Relaxed surfaces of Hg4SiS6 (Cc)

Miller indices refer to the conventional cell with roughly a = 12.3 Å, b = 7.1 Å, c = 12.3 Å, beta = 109.7°. A slab's termination, or an adsorbate's site, needn't be the most stable one. Unless it was free, the lattice is the bulk crystal's, which may come from another functional.

A (100) slab (16 Hg, 24 S and 4 Si atoms), relaxed in r2SCAN with the first 20 atoms held:
44
Lattice="7.1901 0 0 0 12.4617 0 0 0 23.7415" pbc="T T F"
S 5.469 1.13 9.307
S 1.721 7.361 9.307
S 1.731 3.13 10.013
S 5.459 9.361 10.013
Hg 2.91 5.378 10.573
Hg 4.281 11.609 10.573
S 5.427 5.347 10.745
S 1.763 11.578 10.745
Hg 6.319 2.968 10.812
Hg 0.871 9.199 10.812
S 3.546 2.038 12.93
S 1.657 5.424 12.929
S 3.645 8.269 12.93
S 5.533 11.655 12.929
Hg 1.398 0.292 12.966
Hg 5.792 6.522 12.966
S 6.99 2.294 13.212
S 0.2 8.525 13.212
Si 5.266 1.138 13.763
Si 1.924 7.369 13.763
S 2.04 1.402 6.999
S 7.063 4.107 7.05
S 5.15 7.633 6.999
S 0.127 10.338 7.05
S 3.168 4.632 7.216
S 4.023 10.863 7.216
Hg 4.821 3.038 7.872
Si 1.669 3.279 7.85
Hg 2.369 9.269 7.872
Si 5.521 9.51 7.85
Hg 0.284 0.148 8.102
Hg 6.906 6.379 8.102
Hg 3.079 4.032 14.476
Hg 4.111 10.263 14.476
S 5.282 5.165 15.206
S 1.909 11.396 15.206
S 5.268 1.109 15.91
S 1.923 7.339 15.91
Hg 6.799 3.114 16.014
Hg 0.391 9.345 16.014
Hg 2.341 1.064 16.189
Hg 4.85 7.295 16.189
S 1.931 3.345 16.756
S 5.259 9.576 16.756

A (11-1) slab (16 Hg, 24 S and 4 Si atoms), relaxed in r2SCAN with the first 19 atoms held:
44
Lattice="7.1956 0 0 0.0786 12.4128 0 0 0 23.9623" pbc="T T F"
Si 2.295 7.013 10.096
Si 5.98 0.879 10.303
S 6.029 11.202 10.727
S 3.946 8.205 10.779
Hg 0.104 4.243 10.871
S 0.568 7.926 10.906
S 0.588 1.723 11.01
S 4.192 1.757 11.014
S 2.532 5.076 10.957
Hg 1.364 10.398 10.994
Hg 4.353 6.881 12.948
S 5.996 4.949 13.067
S 2.473 11.176 13.124
Hg 5.122 11.241 13.129
Hg 4.794 2.749 13.482
Hg 1.115 0.904 13.602
S 5.972 8.931 13.868
S 2.305 3.143 14.045
S 5.901 0.748 14.546
S 6.102 8.924 6.98
S 2.479 2.907 7.147
Hg 1.324 9.163 7.67
Hg 0.653 4.28 7.752
Hg 5.639 11.111 7.797
S 2.297 6.839 7.97
S 6.04 1.038 8.118
Hg 1.745 0.8 8.186
S 2.628 10.995 8.665
S 5.889 5.074 8.813
Hg 5.767 7.691 9.159
Hg 3.807 3.533 9.263
S 2.44 6.857 14.527
Hg 0.064 5.155 15.146
Hg 1.922 9.078 15.324
Si 5.981 9.132 15.995
Si 2.558 3.119 16.232
Hg 4.109 5.995 16.224
S 0.338 10.448 16.516
S 4.545 3.594 16.705
Hg 3.536 12.029 16.656
S 6.184 7.219 16.88
S 4.172 9.778 16.934
S 1.875 1.286 17.022
S 1.215 4.5 17.123

A (111) slab (24 Hg, 36 S and 6 Si atoms), relaxed in r2SCAN with the first 30 atoms held:
66
Lattice="7.1956 0 0 0.0896 14.387 0 0 0 29.3835" pbc="T T F"
S 2.398 5.501 11.404
S 2.52 12.617 11.512
Hg 3.797 10.52 12.141
Hg 1.375 3.196 12.171
Hg 1.291 7.524 12.426
S 5.983 0.001 12.628
S 6.04 3.878 12.674
S 6.225 10.93 12.872
S 5.997 7.291 13.072
Hg 2.261 13.786 13.733
S 2.484 1.904 14.034
S 2.494 9.132 13.985
Si 5.987 12.749 13.958
Hg 5.133 1.937 14.09
Si 6.069 5.428 14.137
S 0.677 5.337 15.234
S 4.26 12.614 15.171
S 4.282 5.353 15.264
S 0.443 12.878 15.325
Hg 0.85 10.343 15.495
Hg 3.901 7.892 15.673
Hg 1.205 2.747 16.059
S 5.991 1.885 16.476
S 6.112 9.002 16.584
Hg 0.194 6.904 17.213
Hg 5.057 13.967 17.242
Hg 4.883 3.909 17.498
S 2.436 0.262 17.745
S 2.469 10.772 17.7
S 2.622 7.314 17.943
S 2.644 0.339 7.329
S 2.193 3.732 7.31
S 2.529 7.554 7.393
S 2.258 10.884 7.608
Hg 0.786 13.67 8.044
Hg 4.284 11.831 8.266
Si 2.456 2.121 8.566
S 5.535 5.739 8.6
Si 2.486 9.063 8.797
Hg 2.44 5.648 8.945
Hg 6.685 3.784 9.14
S 6.09 12.976 9.277
S 0.732 1.864 9.913
S 4.142 2.235 9.862
S 4.255 9.204 9.995
S 0.747 8.888 10.062
Hg 0.113 11.18 10.534
Hg 5.424 6.581 10.806
Hg 3.864 0.096 10.887
S 2.437 3.638 18.111
Hg 1.081 12.753 18.517
Hg 5.666 10.237 18.738
S 6.222 5.387 19.029
Si 2.452 9.127 19.077
Si 2.434 1.8 19.231
S 5.972 12.708 19.215
Hg 4.294 5.959 20.322
S 0.687 9.2 20.303
S 4.211 1.681 20.392
S 0.688 1.846 20.418
S 4.079 9.231 20.407
Hg 1.478 4.004 21.154
Hg 1.685 10.98 21.552
Hg 3.414 14.232 21.602
S 2.472 6.003 21.825
S 2.522 12.601 22.998

A (001) slab (8 Hg, 12 S and 2 Si atoms), relaxed in r2SCAN with the first 10 atoms held:
22
Lattice="7.1901 0 0 -3.5951 6.2332 0 0 0 23.8554" pbc="T T F"
Si 1.924 5.806 10.029
S 0.049 0.663 10.592
S 1.864 3.777 10.623
Hg 4.466 2.97 10.743
S 3.795 0.484 10.928
Hg 0.685 4.017 12.927
S -1.832 3.845 12.957
Hg -3.179 6.126 13.016
S 1.938 1.818 13.774
S 1.874 5.884 14.359
S 1.751 1.387 6.991
Hg 2.531 3.606 7.587
Hg -0.367 2.187 7.803
S 1.744 5.912 7.871
S -2.085 3.742 8.364
Hg -1.412 6.148 9.104
Hg 5.323 1.923 15.463
Si 1.618 1.804 15.923
Hg 3.432 4.938 16.077
S 0.051 3.096 16.426
S -1.8 6.136 16.772
S 3.355 2.636 16.895
